Relaxed structures: Fm-3m Rb2PtCl6(111) on Fm-3m Cs2PtCl6(111)

1 cell of Rb2PtCl6(111) on 1 of Cs2PtCl6(111), with [01-1] along [10-1]; the film is strained by +3.2% and +3.2% in the plane and −1.8% along its normal. The learned potential PET-MAD placed the film on the substrate, for up to three pairs of terminations. DFT then relaxed up to 6 Å on each side of the interface, with the rest of the substrate held and the rest of the film rigid, and the same atoms of each slab alone.

The interface (48 Cl, 8 Cs, 8 Pt and 8 Rb atoms), relaxed in r2SCAN+rVV10:
72
Lattice="7.1792 0 0 -3.5896 6.2174 0 0 0 56" pbc="T T F"
Cs 0.005 4.144 6.522
Cl 1.66 0.959 6.582
Cl 5.527 0.957 6.585
Cl 3.59 4.309 6.582
Pt 0.004 0.002 7.931
Cl 0.001 1.907 9.291
Cl -1.935 5.267 9.292
Cl 1.942 5.265 9.289
Cs 3.595 2.077 9.436
Cs 0 0 12.369
Cl 3.59 0.163 12.485
Cl 1.936 3.027 12.485
Cl 5.243 3.027 12.485
Pt 3.59 2.072 13.835
Cl 1.936 1.118 15.185
Cl 5.243 1.118 15.185
Cl 3.59 3.982 15.185
Cs 0 4.145 15.3
Cs 3.59 2.072 18.231
Cl 0 2.235 18.346
Cl -1.654 5.1 18.346
Cl 1.654 5.1 18.346
Pt 0 4.145 19.697
Cl -1.654 3.19 21.047
Cl 1.654 3.19 21.047
Cl 0 6.054 21.047
Cs 0 0 21.162
Cs 0.001 4.136 24.107
Cl 1.65 0.943 24.23
Cl 5.527 0.941 24.229
Cl 3.585 4.301 24.225
Pt 3.587 6.204 25.585
Cl -0.005 1.886 26.948
Cl 1.94 5.248 26.942
Cl -1.952 5.25 26.945
Cs 3.586 2.053 27.015
Rb 3.584 6.181 29.918
Cl 3.582 0.109 30.004
Cl 1.911 2.992 30.011
Cl 5.247 3.002 30.015
Pt 3.581 2.03 31.338
Cl 1.92 1.062 32.666
Cl 5.242 1.072 32.67
Cl 3.576 3.946 32.678
Rb -0.014 4.097 32.723
Rb 3.575 2.015 35.565
Cl -0.026 2.163 35.611
Cl 1.656 5.039 35.611
Cl -1.678 5.062 35.613
Pt -0.016 4.088 36.94
Cl -1.686 3.136 38.272
Cl 1.643 3.11 38.267
Cl -0.003 6.014 38.268
Rb 3.574 6.159 38.316
Rb -0.015 4.088 41.141
Cl 1.656 0.894 41.188
Cl 5.501 0.917 41.19
Cl 3.563 4.236 41.188
Pt 3.573 6.16 42.517
Cl -0.003 1.869 43.845
Cl -1.947 5.182 43.844
Cl 1.903 5.208 43.849
Rb 3.574 2.014 43.893
Rb 3.574 6.162 46.729
Cl 3.562 0.109 46.789
Cl 1.926 2.98 46.787
Cl 5.231 2.96 46.787
Pt 3.573 2.019 48.147
Rb -0.007 4.091 49.307
Cl 5.23 1.047 49.478
Cl 1.903 1.069 49.477
Cl 3.587 3.941 49.477

The strained slab of Fm-3m Rb2PtCl6(111) alone (24 Cl, 4 Pt and 8 Rb atoms), relaxed in r2SCAN+rVV10:
36
Lattice="7.1792 0 0 -3.5896 6.2174 0 0 0 33.6" pbc="T T F"
Cl 3.575 0.108 7.074
Cl 1.92 2.995 7.079
Cl 5.248 2.986 7.079
Rb 3.581 6.164 7.231
Pt 3.581 2.027 8.399
Cl 1.925 1.076 9.754
Cl 5.23 1.065 9.755
Cl 3.586 3.933 9.759
Rb -0.012 4.093 9.788
Rb 3.575 2.015 12.637
Cl -0.026 2.163 12.683
Cl 1.656 5.039 12.683
Cl -1.678 5.062 12.685
Pt -0.016 4.088 14.012
Cl -1.686 3.136 15.344
Cl 1.643 3.11 15.339
Cl -0.003 6.014 15.34
Rb 3.574 6.159 15.388
Rb -0.015 4.088 18.213
Cl 1.656 0.894 18.26
Cl 5.501 0.917 18.262
Cl 3.563 4.236 18.26
Pt 3.573 6.16 19.589
Cl -0.003 1.869 20.917
Cl -1.947 5.182 20.916
Cl 1.903 5.208 20.921
Rb 3.574 2.014 20.965
Rb 3.574 6.162 23.801
Cl 3.562 0.109 23.861
Cl 1.926 2.98 23.859
Cl 5.231 2.96 23.859
Pt 3.573 2.019 25.219
Rb -0.007 4.091 26.379
Cl 1.903 1.069 26.549
Cl 3.587 3.941 26.549
Cl 5.23 1.047 26.55
